Relaxed structures from a DFT study of gaseous AsH2(SH); name: (sulfanyl)arsine

They can include metastable forms and fragments. An ion may have rearranged or come apart. Learned potentials proposed many of the starting structures.

The neutral form of AsH2(SH) (1 As, 3 H and 1 S atoms, singlet), relaxed in ωB97X-D3(BJ):
5
pbc="F F F"
As 0.685 -0.346 0.392
H 0.753 -1.385 -0.711
H 1.575 0.617 -0.369
S -1.24 0.565 -0.269
H -1.773 0.55 0.957

The cation of AsH2(SH) (1 As, 3 H and 1 S atoms, charge +1, doublet), relaxed in ωB97X-D3(BJ):
5
pbc="F F F"
As 0.567 -0.489 0.302
H 0.972 -1.417 -0.805
H 1.381 0.766 0.153
S -1.461 -0.004 -0.179
H -1.459 1.144 0.528

The anion of AsH2(SH) (1 As, 3 H and 1 S atoms, charge -1, doublet), relaxed in ωB97X-D3(BJ):
5
pbc="F F F"
As 1.011 -0.352 0.476
H 0.933 -1.401 -0.623
H 1.593 0.687 -0.47
S -1.608 0.536 -0.342
H -1.928 0.529 0.958

The neutral form of AsH(SH) (1 As, 2 H and 1 S atoms, doublet), relaxed in ωB97X-D3(BJ):
4
pbc="F F F"
As -0.954 0.375 0.463
H -0.147 1.479 1.128
S 0.865 -0.425 -0.483
H 0.236 -1.429 -1.108

The cation of AsH(SH) (1 As, 2 H and 1 S atoms, charge +1, singlet), relaxed in ωB97X-D3(BJ):
4
pbc="F F F"
As -0.912 0.324 0.456
H -0.146 1.47 1.099
S 0.822 -0.373 -0.47
H 0.236 -1.42 -1.085

The anion of AsH(SH) (1 As, 2 H and 1 S atoms, charge -1, singlet), relaxed in ωB97X-D3(BJ):
4
pbc="F F F"
As -0.263 0.259 1.226
H -0.135 1.656 0.602
S 0.725 -0.83 -0.516
H -0.326 -1.086 -1.312
